Relaxed structures: I-42d MgGeAs2(100) on P21/c Ba2TiO4(010)

2 cells of MgGeAs2(100) on 2 of Ba2TiO4(010), with [010] along [001]; the film is strained by +0.0% and −3.0% in the plane and +1.6% along its normal. The learned potential PET-MAD placed the film on the substrate, for up to three pairs of terminations. DFT then relaxed up to 6 Å on each side of the interface, with the rest of the substrate held and the rest of the film rigid, and the same atoms of each slab alone.

The interface (64 As, 40 Ba, 32 Ge, 32 Mg, 80 O and 20 Ti atoms), relaxed in r2SCAN+rVV10:
268
Lattice="5.4697 10.4784 0 -12.191 0 0 0 0 57.6" pbc="T T F"
Ba -10.95 2.204 6.743
Ba -4.854 2.204 6.743
O -5.71 10.224 6.668
O 0.385 10.224 6.668
O -9.658 4.056 7.921
O -3.563 4.056 7.921
Ba -4.84 6.391 7.859
Ba 1.255 6.391 7.859
O -7.302 5.83 8.072
O -1.207 5.83 8.072
O -6.814 2.823 8.163
O -0.719 2.823 8.163
Ti -5.131 9.762 8.281
Ti 0.965 9.762 8.281
O -3.645 8.732 8.512
O 2.451 8.732 8.512
Ti -7.943 4.24 8.587
Ti -1.848 4.24 8.587
O -10.182 0.936 8.981
O -4.086 0.936 8.981
Ba -7.558 0.496 9.211
Ba -1.462 0.496 9.211
O -6.443 9.038 9.322
O -0.347 9.038 9.322
O -4.71 5.982 10.307
O 1.386 5.982 10.307
Ba -8.13 7.257 10.268
Ba -2.034 7.257 10.268
Ba -4.679 3.168 10.401
Ba 1.417 3.168 10.401
O -8.109 4.382 10.381
O -2.014 4.382 10.381
Ba -5.209 9.657 11.628
Ba 0.886 9.657 11.628
O -6.211 1.441 11.719
O -0.116 1.441 11.719
O -2.559 9.712 11.766
O 3.537 9.712 11.766
Ti -4.997 6.106 12.076
Ti 1.098 6.106 12.076
O -9.144 1.958 12.183
O -3.049 1.958 12.183
O -6.409 7.197 12.42
O -0.314 7.197 12.42
Ti -7.732 0.866 12.528
Ti -1.637 0.866 12.528
O -5.304 4.468 12.833
O 0.792 4.468 12.833
O -3.465 6.692 12.874
O 2.631 6.692 12.874
Ba -7.986 4.447 13.01
Ba -1.891 4.447 13.01
O -5.362 9.768 14.132
O 0.733 9.768 14.132
Ba -10.937 2.08 14.212
Ba -4.841 2.08 14.212
Ba -1.88 8.399 14.219
Ba 4.216 8.399 14.219
O -7.454 0.71 14.299
O -1.359 0.71 14.299
Ba -4.83 6.032 15.421
Ba 1.265 6.032 15.421
O -9.352 3.786 15.556
O -3.256 3.786 15.556
O -7.513 6.011 15.598
O -1.417 6.011 15.598
Ti -5.084 9.612 15.903
Ti 1.011 9.612 15.903
O -6.407 3.281 16.01
O -0.312 3.281 16.01
O -3.673 8.521 16.247
O 2.423 8.521 16.247
Ti -7.819 4.373 16.355
Ti -1.724 4.373 16.355
O -10.248 0.772 16.66
O -4.152 0.772 16.66
O -6.617 9.025 16.701
O -0.521 9.025 16.701
Ba -7.565 0.793 16.837
Ba -1.47 0.793 16.837
Ba -4.615 3.159 18.039
Ba 1.481 3.159 18.039
O -4.719 5.949 17.959
O 1.376 5.949 17.959
Ba -8.202 7.319 18.046
Ba -2.107 7.319 18.046
O -8.097 4.529 18.125
O -2.002 4.529 18.125
Ba -5.251 9.686 19.247
Ba 0.844 9.686 19.247
O -6.2 1.453 19.383
O -0.104 1.453 19.383
O -2.569 9.707 19.425
O 3.527 9.707 19.425
Ti -4.997 6.106 19.729
Ti 1.098 6.106 19.729
O -9.144 1.958 19.837
O -3.049 1.958 19.837
O -0.247 7.301 20.044
O -6.426 7.17 20.064
Ti -7.726 0.872 20.165
Ti -1.631 0.87 20.202
O -5.269 4.465 20.513
O 0.757 4.477 20.485
O 2.64 6.619 20.523
O -3.467 6.689 20.511
Ba -7.93 4.424 20.61
Ba -1.9 4.402 20.623
Ba -1.964 8.397 21.838
Ba 4.07 8.396 21.841
O -5.298 9.576 21.785
O -7.384 0.712 21.915
Ba -10.908 1.948 21.856
O -1.265 0.76 21.958
Ba -4.812 2.063 21.953
O 1.224 9.939 22.032
O -9.086 3.598 22.911
O -3.177 3.841 23.034
Ba 1.321 5.569 23.014
Ba -4.864 5.806 23.109
O -1.317 6.06 23.099
O -7.515 5.971 23.209
O -0.283 3.415 23.593
Ti -5.174 9.4 23.567
Ti 1.092 9.45 23.762
O -6.419 3.376 23.854
Ti -1.705 4.473 23.886
O 1.945 7.848 23.942
O -3.826 8.185 23.943
Ti -7.88 4.387 23.975
O -10.346 0.601 24.119
O -6.866 8.99 24.174
O -0.678 9.388 24.174
Ba -7.767 1.035 24.419
Ba -0.99 1.009 24.619
O -3.523 0.071 24.993
O -8.833 4.881 25.547
Ba -1.853 7.563 25.492
O -1.876 4.981 25.616
Ba 3.811 7.602 25.626
Ge -5.338 5.57 26.845
Mg 1.589 10.443 26.911
Ge -8.888 4.331 27.275
Mg -1.291 4.454 27.304
As -8.704 1.882 27.552
As 4.065 10.086 27.947
As -6.216 1.731 27.952
As -3.588 6.715 28.123
As 0.031 8.507 28.221
As 1.091 4.605 28.253
As -7.204 5.758 28.344
As -2.976 2.963 28.437
Mg -10.385 2.428 29.63
Ge 0.672 6.581 29.637
Mg -7.952 8.038 29.604
Ge -2.055 1.114 29.701
Mg -6.63 3.594 29.736
Ge -0.346 10.438 29.654
Ge -3.092 5.015 29.794
Mg -3.962 8.629 29.838
As -1.177 5.821 31.033
As -3.952 0.532 31.098
As -0.2 1.723 31.168
As 2.464 7.004 31.209
As -2.167 9.901 31.161
As -4.876 4.614 31.309
As -8.632 3.189 31.384
As -6.014 8.409 31.358
Ge -8.167 1.222 32.711
Mg -4.437 2.532 32.699
Mg -0.723 3.839 32.7
Ge -9.175 5.147 32.714
Ge -5.433 6.461 32.711
Mg -1.702 7.771 32.699
Mg 2.012 9.078 32.7
Ge -6.44 10.386 32.714
As -10.04 0.567 34.081
As -7.305 5.806 34.081
As -6.365 1.743 34.237
As 1.208 4.625 34.236
As -3.63 6.982 34.237
As 3.943 9.864 34.236
As -2.58 3.184 34.394
As 0.155 8.423 34.394
Ge -2.072 1.222 35.73
Mg -10.532 2.532 35.719
Mg -6.818 3.839 35.72
Ge -3.079 5.147 35.734
Ge 0.663 6.461 35.73
Mg -7.798 7.771 35.719
Mg -4.083 9.078 35.72
Ge -0.345 10.386 35.734
As -3.945 0.567 37.101
As -1.21 5.806 37.101
As -0.27 1.743 37.256
As -4.887 4.625 37.255
As 2.465 6.982 37.256
As -2.152 9.864 37.255
As -8.675 3.184 37.414
As -5.94 8.423 37.414
Ge -8.167 1.222 38.75
Mg -4.437 2.532 38.739
Mg -0.723 3.839 38.74
Ge -5.433 6.461 38.75
Mg -1.702 7.771 38.739
Mg 2.012 9.078 38.74
Ge -9.175 5.147 38.753
Ge -6.44 10.386 38.753
As -10.04 0.567 40.12
As -7.305 5.806 40.12
As -6.365 1.743 40.276
As 1.208 4.625 40.275
As -3.63 6.982 40.276
As 3.943 9.864 40.275
As -2.58 3.184 40.434
As 0.155 8.423 40.434
Ge -2.072 1.222 41.769
Mg -10.532 2.532 41.758
Mg -6.818 3.839 41.759
Ge -3.079 5.147 41.773
Ge 0.663 6.461 41.769
Mg -7.798 7.771 41.758
Mg -4.083 9.078 41.759
Ge -0.345 10.386 41.773
As -3.945 0.567 43.14
As -1.21 5.806 43.14
As -0.27 1.743 43.296
As -4.887 4.625 43.294
As 2.465 6.982 43.296
As -2.152 9.864 43.294
As -8.675 3.184 43.453
As -5.94 8.423 43.453
Ge -8.167 1.222 44.789
Mg -4.437 2.532 44.778
Mg -0.723 3.839 44.779
Ge -9.175 5.147 44.793
Ge -5.433 6.461 44.789
Mg -1.702 7.771 44.778
Mg 2.012 9.078 44.779
Ge -6.44 10.386 44.793
As -10.045 0.599 46.175
As 1.218 4.534 46.234
As -7.31 5.838 46.175
As 3.952 9.773 46.234
As -6.358 1.801 46.366
As -3.623 7.041 46.366
As -2.597 3.173 46.513
As 0.138 8.412 46.513
Ge -2.015 1.116 47.695
Ge 0.72 6.355 47.695
Mg -10.422 2.588 47.891
Mg -6.718 3.987 47.908
Ge -3.102 5.177 47.895
Mg -7.687 7.827 47.891
Mg -3.983 9.226 47.908
Ge -0.367 10.416 47.895
As -3.713 0.222 49.241
Mg -4.09 2.717 49.237
As -0.978 5.461 49.241
Mg -1.355 7.956 49.237
As -0.141 1.262 49.288
As 2.594 6.501 49.288
As -8.932 4.104 49.481
As -4.91 5.048 49.492
As -6.197 9.343 49.481
As -2.175 10.288 49.492
Ge 1.566 4.946 50.937
Ge 4.301 10.185 50.937

The strained slab of I-42d MgGeAs2(100) alone (64 As, 32 Ge and 32 Mg atoms), relaxed in r2SCAN+rVV10:
128
Lattice="5.4697 10.4784 0 -12.191 0 0 0 0 38.4" pbc="T T F"
Ge -5.003 4.717 7.267
As -8.615 1.833 7.823
Ge -8.83 4.201 7.834
Mg -1.325 5.17 7.757
Mg 1.662 9.932 7.878
As -7.085 5.728 8.24
As -3.526 6.598 8.171
As 4.16 10.083 8.192
As -6.17 1.685 8.302
As 1.077 4.575 8.535
As -2.793 3.173 8.625
As -0.204 8.339 8.618
Mg -7.861 7.932 9.714
Ge -2.048 1.139 9.88
Mg -10.407 2.376 9.9
Mg -6.69 3.666 9.971
Ge 0.717 6.543 10.01
Mg -3.901 8.49 9.985
Ge -0.431 10.402 10.005
Ge -3.074 5.092 10.076
As -3.946 0.555 11.323
As -0.232 1.728 11.427
As -1.161 5.811 11.37
As -2.258 9.869 11.447
As -4.893 4.626 11.546
As 2.578 7.011 11.458
As -8.648 3.184 11.642
As -5.978 8.389 11.577
Ge -8.166 1.22 12.969
Mg -4.435 2.53 12.958
Mg -0.721 3.837 12.959
Ge -9.173 5.145 12.973
Ge -5.431 6.46 12.969
Mg -1.701 7.77 12.958
Mg 2.014 9.076 12.959
Ge -6.439 10.384 12.973
As -10.039 0.566 14.339
As -7.304 5.805 14.339
As -6.364 1.742 14.495
As 1.21 4.624 14.494
As -3.629 6.981 14.495
As 3.945 9.863 14.494
As -2.578 3.183 14.653
As 0.157 8.422 14.653
Ge -2.07 1.22 15.989
Mg -10.531 2.53 15.978
Mg -6.817 3.837 15.979
Ge -3.078 5.145 15.992
Ge 0.665 6.46 15.989
Mg -7.796 7.77 15.978
Mg -4.082 9.076 15.979
Ge -0.343 10.384 15.992
As -3.943 0.566 17.359
As -1.208 5.805 17.359
As -0.268 1.742 17.515
As -4.886 4.624 17.514
As 2.467 6.981 17.515
As -2.151 9.863 17.514
As -8.674 3.183 17.673
As -5.939 8.422 17.673
Ge -8.166 1.22 19.008
Mg -4.435 2.53 18.997
Mg -0.721 3.837 18.998
Ge -9.173 5.145 19.012
Ge -5.431 6.46 19.008
Mg -1.701 7.77 18.997
Mg 2.014 9.076 18.998
Ge -6.439 10.384 19.012
As -10.039 0.566 20.379
As -7.304 5.805 20.379
As -6.364 1.742 20.535
As 1.21 4.624 20.533
As -3.629 6.981 20.535
As 3.945 9.863 20.533
As -2.578 3.183 20.692
As 0.157 8.422 20.692
Ge -2.07 1.22 22.028
Mg -10.531 2.53 22.017
Mg -6.817 3.837 22.018
Ge -3.078 5.145 22.032
Ge 0.665 6.46 22.028
Mg -7.796 7.77 22.017
Mg -4.082 9.076 22.018
Ge -0.343 10.384 22.032
As -3.943 0.566 23.398
As -1.208 5.805 23.398
As -0.268 1.742 23.554
As -4.886 4.624 23.553
As 2.467 6.981 23.554
As -2.151 9.863 23.553
As -8.674 3.183 23.712
As -5.939 8.422 23.712
Ge -8.166 1.22 25.048
Mg -4.435 2.53 25.037
Mg -0.721 3.837 25.038
Ge -5.431 6.46 25.048
Mg -1.701 7.77 25.037
Mg 2.014 9.076 25.038
Ge -9.173 5.145 25.051
Ge -6.439 10.384 25.051
As -10.044 0.597 26.433
As -7.309 5.836 26.433
As 1.219 4.533 26.493
As 3.954 9.772 26.493
As -6.356 1.8 26.624
As -3.621 7.039 26.624
As -2.596 3.172 26.771
As 0.139 8.411 26.771
Ge -2.013 1.115 27.953
Ge 0.722 6.354 27.953
Mg -10.421 2.587 28.15
Mg -7.686 7.826 28.15
Mg -6.716 3.985 28.167
Ge -3.1 5.176 28.153
Mg -3.981 9.224 28.167
Ge -0.365 10.415 28.153
As -3.711 0.22 29.499
As -0.139 1.261 29.546
Mg -4.088 2.716 29.496
As -0.976 5.459 29.499
As 2.595 6.5 29.546
Mg -1.353 7.955 29.496
As -8.93 4.103 29.74
As -6.195 9.342 29.74
As -4.908 5.047 29.75
As -2.173 10.286 29.75
Ge 1.568 4.944 31.196
Ge 4.303 10.184 31.196

The interface (64 As, 40 Ba, 32 Ge, 32 Mg, 80 O and 20 Ti atoms), relaxed in r2SCAN+rVV10:
268
Lattice="5.4697 10.4784 0 -12.191 0 0 0 0 57.6" pbc="T T F"
O -5.71 10.224 6.63
O 0.385 10.224 6.63
Ba -10.95 2.204 6.705
Ba -4.854 2.204 6.705
Ba -4.84 6.391 7.82
Ba 1.255 6.391 7.82
O -9.658 4.056 7.883
O -3.563 4.056 7.883
O -7.302 5.83 8.034
O -1.207 5.83 8.034
O -6.814 2.823 8.125
O -0.719 2.823 8.125
Ti -5.131 9.762 8.243
Ti 0.965 9.762 8.243
Ti -7.943 4.24 8.549
Ti -1.848 4.24 8.549
O -3.645 8.732 8.474
O 2.451 8.732 8.474
O -10.182 0.936 8.943
O -4.086 0.936 8.943
Ba -7.558 0.496 9.172
Ba -1.462 0.496 9.172
O -6.443 9.038 9.284
O -0.347 9.038 9.284
Ba -8.13 7.257 10.23
Ba -2.034 7.257 10.23
O -8.109 4.382 10.343
O -2.014 4.382 10.343
O -4.71 5.982 10.269
O 1.386 5.982 10.269
Ba -4.679 3.168 10.363
Ba 1.417 3.168 10.363
Ba -5.209 9.657 11.59
Ba 0.886 9.657 11.59
O -6.211 1.441 11.68
O -0.116 1.441 11.68
O -2.559 9.712 11.727
O 3.537 9.712 11.727
Ti -4.997 6.106 12.037
Ti 1.098 6.106 12.037
O -9.144 1.958 12.145
O -3.049 1.958 12.145
O -6.409 7.197 12.382
O -0.314 7.197 12.382
Ti -7.732 0.866 12.49
Ti -1.637 0.866 12.49
O -5.304 4.468 12.794
O 0.792 4.468 12.794
O -3.465 6.692 12.836
O 2.631 6.692 12.836
Ba -7.986 4.447 12.972
Ba -1.891 4.447 12.972
O -5.362 9.768 14.094
O 0.733 9.768 14.094
Ba -10.937 2.08 14.173
Ba -4.841 2.08 14.173
Ba -1.88 8.399 14.18
Ba 4.216 8.399 14.18
O -7.454 0.71 14.26
O -1.359 0.71 14.26
Ba -4.83 6.032 15.382
Ba 1.265 6.032 15.382
O -9.352 3.786 15.518
O -3.256 3.786 15.518
O -7.513 6.011 15.56
O -1.417 6.011 15.56
Ti -5.084 9.612 15.864
Ti 1.011 9.612 15.864
O -6.407 3.281 15.972
O -0.312 3.281 15.972
O -3.673 8.521 16.209
O 2.423 8.521 16.209
Ti -7.819 4.373 16.316
Ti -1.724 4.373 16.316
O -10.248 0.772 16.621
O -4.152 0.772 16.621
O -6.617 9.025 16.663
O -0.521 9.025 16.663
Ba -7.565 0.793 16.798
Ba -1.47 0.793 16.798
O -4.719 5.949 17.92
O 1.376 5.949 17.92
Ba -4.615 3.159 18
Ba 1.481 3.159 18
Ba -8.202 7.319 18.007
Ba -2.107 7.319 18.007
O -8.097 4.529 18.087
O -2.002 4.529 18.087
Ba -5.251 9.686 19.209
Ba 0.844 9.686 19.209
O -6.2 1.453 19.345
O -0.104 1.453 19.345
O -2.569 9.707 19.386
O 3.527 9.707 19.386
Ti -4.997 6.106 19.691
Ti 1.098 6.106 19.691
O -9.144 1.958 19.799
O -3.049 1.958 19.799
O -6.381 7.232 20.029
Ti -7.729 0.881 20.13
Ti -1.625 0.873 20.123
O -0.355 7.129 20.051
O -5.362 4.487 20.46
O 0.858 4.469 20.491
O -3.463 6.614 20.511
O 2.623 6.699 20.489
Ba -8.022 4.431 20.647
Ba -1.808 4.415 20.591
O 0.72 9.66 21.666
Ba -4.837 2.044 21.8
Ba -2.029 8.418 21.78
Ba 4.198 8.425 21.83
O -5.273 9.708 21.849
O -1.288 0.728 21.878
O -7.445 0.82 21.896
Ba -10.781 1.999 22.038
O -3.048 3.72 22.938
Ba -4.827 5.735 22.978
Ba 1.211 5.872 23.079
O -9.242 3.934 23.194
O -1.463 6.032 23.306
O -7.467 6.176 23.423
Ti 0.915 9.502 23.44
O -6.403 3.541 23.603
Ti -5.105 9.485 23.642
O -0.36 3.431 23.823
O 2.27 8.279 23.796
O -4.19 0.703 23.924
O -4.016 8.017 23.924
Ti -1.822 4.422 24.019
O -0.787 9.097 24.004
Ti -7.8 4.532 24.12
O -9.828 0.534 24.212
Ba -1.612 1.047 24.28
O -6.828 9.319 24.308
Ba -7.325 1.084 24.407
Ba -2.061 7.563 25.488
Ba -8.204 7.583 25.565
O -2.705 4.819 25.696
O -7.943 4.87 25.951
As 0.886 6.358 26.662
As -4.026 4.536 26.874
As -3.378 0.49 26.977
As -0.216 10.192 27.169
Mg -7.584 4.375 27.747
Ge -4.059 6.766 28.158
Ge -6.696 1.714 28.338
Mg 0.589 4.469 28.314
Ge -0.001 7.86 28.282
Ge -3.237 2.55 28.376
Mg -4.527 9.461 28.514
Mg 3.167 9.622 28.855
As -5.967 5.978 29.493
As -2.017 7.072 29.518
As -1.129 2.96 29.563
As -8.4 0.613 29.713
As -9.456 4.375 29.801
As -6.717 9.699 29.88
As -4.953 2.128 29.959
As 1.493 8.258 30.094
Ge -0.587 1.211 31.212
Ge -9.081 2.419 31.215
Mg -1.607 5.057 31.169
Ge -6.367 7.678 31.206
Mg -2.524 8.959 31.233
Mg -4.448 0.025 31.322
Mg -5.469 4.175 31.312
Ge 2.179 6.291 31.256
As -10.93 1.787 32.607
As -8.195 7.026 32.607
As -2.414 0.611 32.763
As -7.252 2.968 32.762
As 0.321 5.851 32.763
As -4.518 8.207 32.762
As -3.464 4.41 32.921
As -0.73 9.649 32.921
Mg 0.774 3.755 34.246
Mg -7.703 5.062 34.245
Mg 3.509 8.994 34.246
Mg -4.968 10.301 34.245
Ge -6.707 1.133 34.257
Ge -2.965 2.447 34.26
Ge -3.972 6.372 34.257
Ge -0.23 7.686 34.26
As -4.834 1.787 35.627
As -2.099 7.026 35.627
As -8.509 0.611 35.783
As -1.157 2.968 35.782
As -5.774 5.851 35.783
As 1.578 8.207 35.782
As -9.56 4.41 35.94
As -6.825 9.649 35.94
Ge -0.612 1.133 37.276
Ge -9.06 2.447 37.28
Mg -5.321 3.755 37.266
Mg -1.607 5.062 37.265
Ge 2.123 6.372 37.276
Ge -6.325 7.686 37.28
Mg -2.587 8.994 37.266
Mg 1.128 10.301 37.265
As -10.93 1.787 38.646
As -8.195 7.026 38.646
As -2.414 0.611 38.802
As -7.252 2.968 38.801
As 0.321 5.851 38.802
As -4.518 8.207 38.801
As -3.464 4.41 38.96
As -0.73 9.649 38.96
Ge -6.707 1.133 40.296
Ge -2.965 2.447 40.299
Mg 0.774 3.755 40.286
Mg -7.703 5.062 40.285
Ge -3.972 6.372 40.296
Ge -0.23 7.686 40.299
Mg 3.509 8.994 40.286
Mg -4.968 10.301 40.285
As -4.834 1.787 41.666
As -2.099 7.026 41.666
As -8.509 0.611 41.822
As -1.157 2.968 41.821
As -5.774 5.851 41.822
As 1.578 8.207 41.821
As -9.56 4.41 41.98
As -6.825 9.649 41.98
Ge -0.612 1.133 43.315
Ge -9.06 2.447 43.319
Mg -5.321 3.755 43.305
Mg -1.607 5.062 43.304
Ge 2.123 6.372 43.315
Ge -6.325 7.686 43.319
Mg -2.587 8.994 43.305
Mg 1.128 10.301 43.304
As -10.93 1.787 44.686
As -8.195 7.026 44.686
As -2.414 0.611 44.842
As -7.252 2.968 44.84
As 0.321 5.851 44.842
As -4.518 8.207 44.84
As -3.464 4.41 44.999
As -0.73 9.649 44.999
Mg 0.598 3.675 46.216
Mg 3.333 8.914 46.216
Ge -6.702 1.118 46.34
Ge -3.968 6.358 46.34
Ge -2.946 2.486 46.37
Mg -7.654 5.092 46.365
Ge -0.211 7.725 46.37
Mg -4.919 10.331 46.365
As -4.822 1.782 47.757
As -9.708 4.284 47.763
As -2.087 7.021 47.757
As -6.973 9.523 47.763
As -8.407 0.682 47.981
As -1.143 2.813 47.964
As -5.672 5.921 47.981
As 1.592 8.052 47.964
Mg -0.677 5.155 48.925
Mg 2.058 10.394 48.925
Mg -5.989 3.679 49.141
Mg -3.255 8.918 49.141
Ge -0.926 0.766 49.357
Ge -9.29 2.524 49.377
Ge 1.809 6.005 49.357
Ge -6.555 7.764 49.377
As -11.086 1.048 50.759
As -8.351 6.287 50.759
As -7.807 3.868 50.983
As -5.073 9.107 50.983

The strained slab of I-42d MgGeAs2(100) alone (64 As, 32 Ge and 32 Mg atoms), relaxed in r2SCAN+rVV10:
128
Lattice="5.4697 10.4784 0 -12.191 0 0 0 0 38.4" pbc="T T F"
As -3.415 0.627 7.047
As -0.678 5.866 7.046
As -2.966 4.926 7.259
As -0.233 10.164 7.26
Ge -6.656 1.605 8.582
Ge -3.164 2.602 8.639
Ge -3.921 6.844 8.582
Ge -0.43 7.841 8.639
Mg 0.466 4.338 8.788
Mg 3.201 9.577 8.789
Mg -7.264 4.176 8.996
Mg -4.529 9.415 8.996
As -8.444 0.697 10.032
As -5.709 5.937 10.031
As -1.189 2.899 10.063
As 1.546 8.138 10.063
As -4.902 2.011 10.211
As -9.555 4.418 10.235
As -2.167 7.25 10.211
As -6.82 9.657 10.235
Ge -0.61 1.148 11.623
Ge -9.117 2.43 11.603
Mg -1.653 5.072 11.577
Ge 2.125 6.387 11.623
Ge -6.382 7.669 11.603
Mg 1.082 10.311 11.577
Mg -5.382 3.979 11.721
Mg -2.647 9.218 11.721
As -10.955 1.795 13
As -8.22 7.035 13
As -2.439 0.62 13.156
As -7.278 2.977 13.155
As 0.296 5.859 13.156
As -4.543 8.216 13.155
As -3.49 4.418 13.313
As -0.755 9.657 13.313
Ge -6.733 1.141 14.649
Mg 0.749 3.763 14.639
Mg -7.728 5.07 14.638
Ge -3.998 6.38 14.649
Mg 3.484 9.002 14.639
Mg -4.993 10.309 14.638
Ge -2.99 2.455 14.653
Ge -0.255 7.694 14.653
As -4.86 1.795 16.02
As -2.125 7.035 16.02
As -8.535 0.62 16.176
As -1.182 2.977 16.174
As -5.8 5.859 16.176
As 1.553 8.216 16.174
As -9.585 4.418 16.333
As -6.851 9.657 16.333
Ge -0.637 1.141 17.669
Ge -9.085 2.455 17.672
Mg -5.347 3.763 17.659
Mg -1.632 5.07 17.658
Ge 2.098 6.38 17.669
Ge -6.351 7.694 17.672
Mg -2.612 9.002 17.659
Mg 1.102 10.309 17.658
As -10.955 1.795 19.039
As -8.22 7.035 19.039
As -2.439 0.62 19.195
As -7.278 2.977 19.194
As 0.296 5.859 19.195
As -4.543 8.216 19.194
As -3.49 4.418 19.353
As -0.755 9.657 19.353
Ge -6.733 1.141 20.689
Ge -2.99 2.455 20.692
Mg 0.749 3.763 20.679
Mg -7.728 5.07 20.677
Ge -3.998 6.38 20.689
Ge -0.255 7.694 20.692
Mg 3.484 9.002 20.679
Mg -4.993 10.309 20.677
As -4.86 1.795 22.059
As -2.125 7.035 22.059
As -8.535 0.62 22.215
As -1.182 2.977 22.213
As -5.8 5.859 22.215
As 1.553 8.216 22.213
As -9.585 4.418 22.372
As -6.851 9.657 22.372
Ge -0.637 1.141 23.708
Ge -9.085 2.455 23.712
Mg -5.347 3.763 23.698
Mg -1.632 5.07 23.697
Ge 2.098 6.38 23.708
Ge -6.351 7.694 23.712
Mg -2.612 9.002 23.698
Mg 1.102 10.309 23.697
As -10.955 1.795 25.078
As -8.22 7.035 25.078
As -2.439 0.62 25.234
As -7.278 2.977 25.233
As 0.296 5.859 25.234
As -4.543 8.216 25.233
As -3.49 4.418 25.392
As -0.755 9.657 25.392
Mg 0.573 3.683 26.609
Mg 3.308 8.922 26.609
Ge -6.728 1.127 26.733
Ge -3.993 6.366 26.733
Ge -2.971 2.494 26.762
Mg -7.679 5.1 26.758
Ge -0.236 7.733 26.762
Mg -4.944 10.339 26.758
As -4.848 1.79 28.15
As -9.734 4.292 28.155
As -2.113 7.029 28.15
As -6.999 9.531 28.155
As -8.432 0.69 28.374
As -1.169 2.821 28.357
As -5.697 5.929 28.374
As 1.566 8.061 28.357
Mg -0.702 5.163 29.317
Mg 2.032 10.402 29.317
Mg -6.015 3.687 29.534
Mg -3.28 8.926 29.534
Ge -0.951 0.774 29.75
Ge -9.315 2.533 29.77
Ge 1.784 6.013 29.75
Ge -6.581 7.772 29.77
As -11.111 1.056 31.152
As -8.376 6.295 31.152
As -7.833 3.876 31.376
As -5.098 9.115 31.376
